Relaxed point defects in TeMg4As2 (I-4m2)

Each is one defect in a periodic cell, named by the atoms that it adds and removes. Nearby atoms may have rearranged, and its site needn't be the most stable one. Unless it was free, the lattice is the bulk crystal's, which may come from another functional.

One interstitial H atom (As14HMg28Te7, charge +1), loosely relaxed in r2SCAN:
50
Lattice="-8.7782 4.3891 0 -2.1945 -2.1945 -9.6567 -4.3891 -13.1673 0" pbc="T T T"
Te -6.58 -10.937 -9.654
Te -15.326 -10.966 -9.593
Te -10.988 -10.973 -9.639
Te -10.949 -6.584 -9.641
Te -6.574 -6.592 -9.639
Te -10.911 -2.242 -9.64
Te -6.575 -2.208 -9.645
Mg -6.581 -13.112 -7.978
Mg -10.949 -8.772 -7.966
Mg -6.592 -4.406 -7.964
Mg -10.966 -0.044 -7.986
Mg -6.584 -0.003 -7.985
Mg -6.586 -8.775 -7.936
Mg -10.96 -4.415 -7.934
As -8.785 -0.062 -6.356
As -8.77 -13.097 -6.345
As -8.793 -8.781 -6.307
As -4.384 -8.778 -6.305
As -13.197 -8.706 -6.344
As -4.349 -4.465 -6.347
As -8.756 -4.407 -6.318
Mg -4.456 -2.2 -5.123
Mg -8.75 2.201 -5.091
Mg -6.591 -13.096 -4.807
Mg -8.837 -10.937 -4.755
Mg -4.401 -10.935 -4.758
Mg -6.595 -8.767 -4.811
Mg -11.003 -8.739 -4.815
Mg -8.777 -6.59 -4.794
Mg -4.371 -6.622 -4.755
Mg -10.954 -4.409 -4.811
Mg -6.56 -4.439 -4.816
Mg -8.734 -2.235 -4.791
Mg -10.945 -0.072 -4.809
Mg -6.596 0.004 -4.821
As -6.625 -10.943 -3.27
As -10.976 -6.583 -3.278
As -6.578 -6.585 -3.282
As -10.927 -2.225 -3.283
As -6.486 -2.203 -3.344
As -6.734 2.201 -3.325
H -3.723 -2.208 -3.155
As -2.158 -2.192 -3.171
Mg -10.98 -8.772 -1.672
Mg -6.569 -4.391 -1.671
Mg -6.563 -0.002 -1.698
Mg -6.59 -8.736 -1.647
Mg -2.15 -4.564 -1.576
Mg -10.955 -4.418 -1.646
Mg -2.145 0.167 -1.576

One interstitial H atom (As14HMg28Te7, charge -1), loosely relaxed in r2SCAN:
50
Lattice="-8.7782 4.3891 0 -2.1945 -2.1945 -9.6567 -4.3891 -13.1673 0" pbc="T T T"
Te -10.954 -11.051 -9.651
Te -6.576 -15.245 -9.64
Te -11.021 -6.616 -9.649
Te -10.943 -2.17 -9.634
Te -6.607 -10.735 -9.509
Te -6.565 -2.405 -9.524
Mg -6.586 -13.017 -7.957
Mg -10.987 -8.84 -7.96
Mg -10.984 -4.402 -7.958
Mg -6.559 -0.111 -7.977
Mg -10.951 0.083 -7.983
Mg -6.578 -8.237 -7.811
Mg -6.583 -4.913 -7.846
H -6.556 -6.561 -6.8
As -8.823 -4.351 -6.358
As -4.327 -4.333 -6.359
As -8.771 0.019 -6.352
As -4.337 -8.853 -6.311
As -13.163 -8.765 -6.318
As -8.84 -8.843 -6.333
As -4.382 0.011 -6.309
Mg -6.593 -8.784 -4.853
Mg -8.751 -6.592 -4.942
Mg -4.412 -6.591 -4.946
Mg -6.571 -4.413 -4.901
Mg -6.568 -13.16 -4.804
Mg -8.791 -10.978 -4.776
Mg -10.967 -8.767 -4.794
Mg -13.143 -6.592 -4.752
Mg -10.951 -4.399 -4.801
Mg -2.201 -4.396 -4.838
Mg -8.793 -2.188 -4.85
Mg -4.375 -2.188 -4.811
Mg -6.598 0.009 -4.821
Mg -8.773 2.202 -4.83
As -6.591 -6.596 -3.357
As -6.585 -10.963 -3.266
As -10.934 -6.58 -3.271
As -10.979 -2.196 -3.329
As -6.602 -2.198 -3.347
As -2.171 -2.182 -3.309
As -6.596 2.18 -3.267
Mg -6.73 -4.422 -1.786
Mg -10.96 -8.762 -1.666
Mg -6.519 -8.715 -1.651
Mg -2.088 -4.402 -1.746
Mg -11.079 -4.353 -1.638
Mg -6.504 -0.045 -1.637
Mg -2.241 -0.011 -1.627
Te -4.418 -4.389 -0.35

One interstitial H atom (As14HMg28Te7, atomic moments summing to 0.5 μB), loosely relaxed in r2SCAN:
50
Lattice="-8.7782 4.3891 0 -2.1945 -2.1945 -9.6567 -4.3891 -13.1673 0" pbc="T T T"
Te -6.585 -15.24 -9.643
Te -11.02 -6.631 -9.639
Te -10.944 -2.164 -9.621
Te -6.609 -10.737 -9.508
Te -6.571 -2.42 -9.524
Mg -6.592 -13.025 -7.959
Mg -10.999 -8.867 -7.967
Mg -10.983 -4.407 -7.975
Mg -6.564 -0.127 -7.98
Mg -10.949 0.096 -7.993
Mg -6.575 -4.902 -7.863
Mg -6.604 -8.29 -7.848
H -6.555 -6.622 -6.776
As -8.814 -4.358 -6.357
As -4.329 -4.319 -6.358
As -8.774 0.036 -6.357
As -8.825 -8.857 -6.338
As -13.153 -8.757 -6.315
As -4.332 -8.838 -6.314
As -4.385 0.028 -6.307
Mg -8.743 -6.597 -4.961
Mg -4.417 -6.579 -4.975
Mg -6.586 -8.786 -4.853
Mg -6.566 -4.391 -4.889
Mg -8.789 -2.171 -4.892
Mg -6.562 -13.154 -4.804
Mg -10.957 -8.773 -4.795
Mg -13.146 -6.595 -4.764
Mg -10.939 -4.389 -4.797
Mg -2.192 -4.375 -4.839
Mg -4.387 -2.174 -4.8
Mg -6.602 0.024 -4.818
Mg -8.773 2.212 -4.829
Mg -8.784 -10.986 -4.742
As -6.566 -10.961 -3.26
As -10.906 -6.567 -3.273
As -6.576 -6.598 -3.35
As -10.985 -2.183 -3.321
As -6.626 -2.189 -3.343
As -2.177 -2.173 -3.312
As -6.597 2.185 -3.26
Mg -6.736 -4.407 -1.773
Mg -10.979 -8.78 -1.655
Mg -2.074 -4.37 -1.736
Mg -6.531 -8.741 -1.643
Mg -11.083 -4.35 -1.622
Mg -6.517 -0.048 -1.628
Mg -2.245 -0.017 -1.62
Te -4.412 -4.402 -0.35
Te -8.765 -8.875 0
